Relaxed surfaces of Mn5GaN2 (Cmcm)

Miller indices refer to the conventional cell with roughly a = 2.9 Å, b = 10.7 Å, c = 12.3 Å. A slab's termination, or an adsorbate's site, needn't be the most stable one. Unless it was free, the lattice is the bulk crystal's, which may come from another functional.

A (130) slab (10 Ga, 50 Mn and 20 N atoms, net moment 72 μB), relaxed in r2SCAN with the first 24 atoms held:
80
Lattice="6.8104 0 0 0 12.4185 0 0 0 24.7246" pbc="T T F"
Mn 1.558 7.494 10.503
Mn 3.828 9.314 10.502
Mn 1.558 11.133 10.503
Ga 6.523 9.314 10.863
Ga 0.603 3.105 11.621
Mn 5.54 1.334 11.957
Mn 3.27 3.105 11.958
Mn 5.54 4.875 11.957
N 3.521 1.164 12.171
N 3.521 5.045 12.171
Mn 3.704 7.056 12.327
Mn 3.704 11.571 12.327
Mn 1.526 0.848 12.405
Mn 1.526 5.361 12.405
N 1.644 7.345 12.505
N 1.644 11.282 12.505
Mn 6.464 7.494 12.743
Mn 1.924 9.314 12.743
Mn 6.464 11.133 12.743
Ga 4.619 9.314 13.104
Ga 5.51 3.105 13.861
Mn 3.636 1.334 14.198
Mn 1.366 3.105 14.198
Mn 3.636 4.875 14.198
Ga 4.25 3.105 7.105
Mn 2.502 1.266 7.549
Mn 0.195 3.105 7.471
Mn 2.502 4.943 7.549
N 0.534 1.145 7.615
N 0.534 5.064 7.615
Mn 5.358 0.835 7.847
Mn 5.358 5.374 7.847
Mn 0.596 7.051 7.832
Mn 0.596 11.577 7.832
N 5.455 7.381 8.033
N 5.455 11.247 8.033
Mn 3.478 7.583 8.241
Mn 3.478 11.045 8.241
Mn 5.737 9.314 8.253
Ga 1.551 9.314 8.454
Ga 2.494 3.105 9.394
Mn 0.612 1.338 9.696
Mn 5.183 3.105 9.722
Mn 0.612 4.871 9.696
N 5.433 1.156 9.925
N 5.433 5.053 9.925
Mn 5.604 7.064 10.062
Mn 5.604 11.563 10.062
Mn 3.453 0.849 10.168
Mn 3.453 5.361 10.168
N 3.54 7.363 10.312
N 3.54 11.265 10.312
N 1.604 1.163 14.399
N 1.604 5.046 14.399
Mn 1.791 7.053 14.571
Mn 1.791 11.574 14.571
Mn 6.433 0.851 14.671
Mn 6.433 5.358 14.671
N 6.569 7.348 14.726
N 6.569 11.28 14.726
Mn 0.052 9.314 14.939
Mn 4.59 7.52 14.973
Mn 4.59 11.108 14.973
Ga 2.736 9.314 15.316
Ga 3.6 3.105 16.247
Mn 1.692 1.34 16.482
Mn 6.205 3.105 16.466
Mn 1.692 4.87 16.482
N 6.499 1.182 16.747
N 6.499 5.027 16.747
Mn 4.576 0.803 16.831
Mn 4.576 5.406 16.831
Mn 6.711 7.055 16.888
Mn 6.711 11.573 16.888
N 4.695 7.361 16.994
N 4.695 11.266 16.994
Mn 2.747 7.488 17.2
Mn 5.004 9.314 17.179
Mn 2.747 11.14 17.2
Ga 0.956 9.314 17.597

A (131) slab (10 Ga, 50 Mn and 20 N atoms, net moment 71.3 μB), relaxed in r2SCAN with the first 29 atoms held:
80
Lattice="6.8104 0 0 1.904 12.6189 0 0 0 25.08" pbc="T T F"
Mn 5.174 1.932 10.485
Ga 1.616 8.237 10.51
Mn 5.334 12.251 10.524
Mn 0.633 3.674 10.799
N 5.425 3.804 11.039
Mn 3.43 4.073 11.326
Mn 5.608 5.755 11.55
N 3.548 6.008 11.777
Mn 1.558 6.113 12.038
Ga 0.603 1.594 12.358
Mn 3.828 7.903 12.36
Mn 5.608 10.199 12.351
Mn 7.444 12.411 12.375
N 3.548 9.883 12.476
N 5.425 12.206 12.555
Mn 3.27 1.534 12.69
Ga 6.523 7.839 12.715
Mn 1.558 9.694 12.684
Mn 3.43 11.853 12.729
Mn 5.54 3.277 13.004
N 3.521 3.406 13.244
Mn 1.526 3.676 13.53
Mn 3.704 5.358 13.754
N 1.644 5.611 13.982
Mn 6.464 5.715 14.242
Ga 5.51 1.196 14.563
Mn 1.924 7.506 14.565
Mn 3.704 9.801 14.556
Mn 5.54 12.013 14.58
Mn 2.422 6.589 7.203
N 7.359 6.947 7.449
Mn 5.411 7.044 7.618
Ga 4.249 2.408 7.895
Mn 2.502 11.02 7.918
Mn 2.506 0.518 8.028
Ga 3.5 8.709 8.048
Mn 7.646 8.748 8.009
N 0.538 0.385 8.068
N 7.36 10.679 8.085
Mn 5.358 0.053 8.241
Mn 5.392 10.426 8.245
Mn 7.011 2.329 8.291
Mn 2.521 4.119 8.709
N 7.357 4.196 8.841
Mn 5.362 4.471 9.073
Mn 7.477 6.144 9.27
N 5.458 6.411 9.606
Mn 3.472 6.549 9.83
Mn 7.507 10.607 10.123
Mn 0.612 0.203 10.155
Ga 2.502 1.989 10.166
Mn 5.732 8.304 10.176
N 5.443 10.26 10.314
N 7.331 12.602 10.349
Mn 3.461 10.086 10.465
N 1.657 9.479 14.662
N 3.5 11.801 14.746
Mn 1.335 1.124 14.902
Ga 4.63 7.438 14.901
Mn 6.485 9.267 14.873
Mn 8.326 11.436 14.951
Mn 3.608 2.835 15.256
N 1.599 3.006 15.471
Mn 6.456 3.298 15.828
Mn 1.834 4.982 16.012
N 6.594 5.246 16.16
Mn 4.651 5.267 16.412
Mn 6.888 7.102 16.751
Mn 1.795 9.364 16.838
Mn 3.559 11.599 16.834
N 6.586 9.047 16.894
Ga 3.554 0.71 16.96
N 8.375 11.377 17.043
Mn 6.137 0.676 17.062
Ga 2.89 7.025 17.143
Mn 4.64 8.913 17.072
Mn 6.458 10.988 17.069
Mn 1.582 2.294 17.449
N 6.45 2.435 17.7
Mn 4.606 2.915 17.795
